Relaxed point defects in CaAl3 (P63/mmc)

Each is one defect in a periodic cell, named by the atoms that it adds and removes. Nearby atoms may have rearranged, and its site needn't be the most stable one. Unless it was free, the lattice is the bulk crystal's, which may come from another functional.

One interstitial N atom (Al54Ca18N), relaxed in r2SCAN with the lattice free:
73
Lattice="-8.4007 -4.897 0 8.4007 -4.897 0 0 0 17.8308" pbc="T T T"
Ca -5.585 -6.534 0.66
Ca 0.01 -6.527 0.659
Ca -2.796 -1.637 0.66
Al -1.412 -8.966 2.257
Al -2.791 -6.554 2.274
Al 2.811 -6.554 2.274
Al -6.97 -4.069 2.257
Al -4.216 -4.072 2.265
Al -1.372 -4.062 2.265
Al 1.391 -4.062 2.265
Al 4.235 -4.072 2.265
Al 0.01 -1.648 2.273
Al 0.01 -9.774 4.446
Ca 0.01 -6.519 4.446
Al -2.791 -4.887 4.446
Al 2.81 -4.887 4.446
Al -5.606 -3.284 4.446
Al 0.01 -3.263 4.446
Al 5.625 -3.284 4.446
Ca -2.797 -1.642 4.446
Ca 2.816 -1.642 4.446
Al -1.412 -8.966 6.635
Al -2.791 -6.554 6.619
Al 2.811 -6.554 6.619
Al -6.97 -4.069 6.635
Al -4.216 -4.072 6.628
Al -1.372 -4.062 6.628
Al 1.391 -4.062 6.628
Al 4.235 -4.072 6.628
Al 0.01 -1.648 6.62
Ca -5.585 -6.534 8.233
Ca 0.01 -6.527 8.233
Ca -2.796 -1.637 8.233
Al 0.01 -9.781 8.904
Al -2.793 -4.887 8.903
Al 2.813 -4.887 8.903
Ca 0.01 -3.265 9.523
Ca -2.778 -8.164 9.579
Ca -5.604 -3.267 9.579
Al -1.367 -5.713 11.121
Al 1.386 -5.713 11.121
Al -1.417 -0.843 11.114
Al 1.436 -0.843 11.114
Al -4.213 -5.726 11.184
Al 4.232 -5.726 11.184
Al -2.776 -3.244 11.172
Al 2.795 -3.244 11.172
Al 0.01 -8.164 11.296
Ca -2.671 -8.173 13.362
N 0.01 -8.178 13.362
Ca 2.69 -8.173 13.362
Al 0.01 -6.312 13.362
Al -2.77 -4.904 13.362
Al 2.789 -4.904 13.362
Ca 0.01 -3.289 13.362
Al -2.762 -1.651 13.362
Al 2.781 -1.651 13.362
Al 0.01 -0.247 13.362
Al 0.01 -8.164 15.427
Al -4.213 -5.726 15.539
Al 4.232 -5.726 15.539
Al -1.367 -5.713 15.602
Al 1.386 -5.713 15.602
Al -2.776 -3.244 15.552
Al 2.795 -3.244 15.552
Al -1.417 -0.843 15.61
Al 1.436 -0.843 15.61
Ca -2.778 -8.164 17.144
Ca -5.604 -3.267 17.144
Ca 0.01 -3.265 17.201
Al 0.01 -9.781 17.819
Al -2.793 -4.887 17.82
Al 2.813 -4.887 17.82
